Relaxed structures: BeCu2Cl4

Hydrostatic pressure was applied to BeCu2Cl4. The atoms and the lattice relaxed at each pressure.

BeCu2Cl4 (I-42m), relaxed in HSE06 (our DFT code):
{"group": "I-42m", "cell": {"a": 5.52, "c": 9.701}, "sites": [["Be", "2a", 0, 0, 0], ["Cl", "8i", 0.2156, 0.2156, 0.8834], ["Cu", "4d", 0, 0.5, 0.25]]}

BeCu2Cl4 (I-42m), relaxed in PBEsol+D3(BJ) (GPAW):
{"group": "I-42m", "cell": {"a": 5.194, "c": 9.629}, "sites": [["Be", "2a", 0, 0, 0], ["Cl", "8i", 0.2331, 0.2331, 0.8883], ["Cu", "4d", 0, 0.5, 0.25]]}

BeCu2Cl4 (I-42m), relaxed in r2SCAN+rVV10 (our DFT code):
{"group": "I-42m", "cell": {"a": 5.292, "c": 9.731}, "sites": [["Be", "2a", 0, 0, 0], ["Cl", "8i", 0.2275, 0.2275, 0.8865], ["Cu", "4d", 0, 0.5, 0.25]]}

BeCu2Cl4 (I-42m), relaxed in HSE03 (our DFT code):
{"group": "I-42m", "cell": {"a": 5.523, "c": 9.704}, "sites": [["Be", "2a", 0, 0, 0], ["Cl", "8i", 0.2155, 0.2155, 0.8834], ["Cu", "4d", 0, 0.5, 0.25]]}

BeCu2Cl4 (I-42m), at 4 GPa, relaxed in HSE06 (our DFT code) (doubtful: two programs disagree under PBEsol):
{"group": "I-42m", "cell": {"a": 5.195, "c": 9.734}, "sites": [["Be", "2a", 0, 0, 0], ["Cl", "8i", 0.2311, 0.2311, 0.8904], ["Cu", "4d", 0, 0.5, 0.25]]}

BeCu2Cl4 (I-42m), at 4 GPa, relaxed in PBEsol (our DFT code) (doubtful: two programs disagree under PBEsol):
{"group": "I-42m", "cell": {"a": 5.063, "c": 9.59}, "sites": [["Be", "2a", 0, 0, 0], ["Cl", "8i", 0.2383, 0.2383, 0.8903], ["Cu", "4d", 0, 0.5, 0.25]]}

BeCu2Cl4 (I-42m), at 4 GPa, relaxed in r2SCAN (our DFT code) (doubtful: two programs disagree under PBEsol):
{"group": "I-42m", "cell": {"a": 5.1, "c": 9.762}, "sites": [["Be", "2a", 0, 0, 0], ["Cl", "8i", 0.2361, 0.2361, 0.8902], ["Cu", "4d", 0, 0.5, 0.25]]}

BeCu2Cl4 (I-42m), at 4 GPa, relaxed in PBEsol+D3(BJ) (GPAW):
{"group": "I-42m", "cell": {"a": 4.955, "c": 9.687}, "sites": [["Be", "2a", 0, 0, 0], ["Cl", "8i", 0.2446, 0.2446, 0.8931], ["Cu", "4d", 0, 0.5, 0.25]]}

BeCu2Cl4 (I-42m), at 4 GPa, relaxed in r2SCAN+rVV10 (our DFT code):
{"group": "I-42m", "cell": {"a": 5.033, "c": 9.807}, "sites": [["Be", "2a", 0, 0, 0], ["Cl", "8i", 0.2394, 0.2394, 0.8914], ["Cu", "4d", 0, 0.5, 0.25]]}

BeCu2Cl4 (I-42m), at 4 GPa, relaxed in HSE03 (our DFT code):
{"group": "I-42m", "cell": {"a": 5.199, "c": 9.732}, "sites": [["Be", "2a", 0, 0, 0], ["Cl", "8i", 0.231, 0.231, 0.8903], ["Cu", "4d", 0, 0.5, 0.25]]}

BeCu2Cl4 (I-42m), at 8 GPa, relaxed in HSE06 (our DFT code) (doubtful: two programs disagree under PBEsol):
{"group": "I-42m", "cell": {"a": 4.973, "c": 9.82}, "sites": [["Be", "2a", 0, 0, 0], ["Cl", "8i", 0.2408, 0.2408, 0.8939], ["Cu", "4d", 0, 0.5, 0.25]]}

BeCu2Cl4 (I-42m), at 8 GPa, relaxed in PBEsol (our DFT code) (doubtful: two programs disagree under PBEsol):
{"group": "I-42m", "cell": {"a": 4.88, "c": 9.65}, "sites": [["Be", "2a", 0, 0, 0], ["Cl", "8i", 0.2467, 0.2467, 0.8936], ["Cu", "4d", 0, 0.5, 0.25]]}

BeCu2Cl4 (I-42m), at 8 GPa, relaxed in r2SCAN (our DFT code) (doubtful: two programs disagree under PBEsol):
{"group": "I-42m", "cell": {"a": 4.91, "c": 9.839}, "sites": [["Be", "2a", 0, 0, 0], ["Cl", "8i", 0.2441, 0.2441, 0.8931], ["Cu", "4d", 0, 0.5, 0.25]]}

BeCu2Cl4 (I-42m), at 8 GPa, relaxed in PBEsol+D3(BJ) (GPAW):
{"group": "I-42m", "cell": {"a": 4.777, "c": 9.802}, "sites": [["Be", "2a", 0, 0, 0], ["Cl", "8i", 0.2481, 0.2481, 0.3955], ["Cu", "4d", 0, 0.5, 0.25]]}

BeCu2Cl4 (I-42m), at 8 GPa, relaxed in r2SCAN+rVV10 (our DFT code):
{"group": "I-42m", "cell": {"a": 4.855, "c": 9.888}, "sites": [["Be", "2a", 0, 0, 0], ["Cl", "8i", 0.2467, 0.2467, 0.8938], ["Cu", "4d", 0, 0.5, 0.25]]}

BeCu2Cl4 (I-42m), at 8 GPa, relaxed in HSE03 (our DFT code):
{"group": "I-42m", "cell": {"a": 4.976, "c": 9.819}, "sites": [["Be", "2a", 0, 0, 0], ["Cl", "8i", 0.2408, 0.2408, 0.8939], ["Cu", "4d", 0, 0.5, 0.25]]}

BeCu2Cl4 (I-42m), at 16 GPa, relaxed in HSE06 (our DFT code) (doubtful: two programs disagree under PBEsol):
{"group": "I-42m", "cell": {"a": 4.674, "c": 10.009}, "sites": [["Be", "2a", 0, 0, 0], ["Cl", "8i", 0.2479, 0.2479, 0.3969], ["Cu", "4d", 0, 0.5, 0.25]]}

BeCu2Cl4 (I-42m), at 16 GPa, relaxed in PBEsol+D3(BJ) (GPAW):
{"group": "I-42m", "cell": {"a": 4.533, "c": 9.985}, "sites": [["Be", "2a", 0, 0, 0], ["Cl", "8i", 0.2399, 0.2399, 0.3977], ["Cu", "4d", 0, 0.5, 0.25]]}

BeCu2Cl4 (I-42m), at 16 GPa, relaxed in r2SCAN+rVV10 (our DFT code):
{"group": "I-42m", "cell": {"a": 4.617, "c": 10.0}, "sites": [["Be", "2a", 0, 0, 0], ["Cl", "8i", 0.245, 0.245, 0.3961], ["Cu", "4d", 0, 0.5, 0.25]]}

BeCu2Cl4 (I-42m), at 16 GPa, relaxed in HSE03 (our DFT code):
{"group": "I-42m", "cell": {"a": 4.676, "c": 10.006}, "sites": [["Be", "2a", 0, 0, 0], ["Cl", "8i", 0.248, 0.248, 0.3969], ["Cu", "4d", 0, 0.5, 0.25]]}
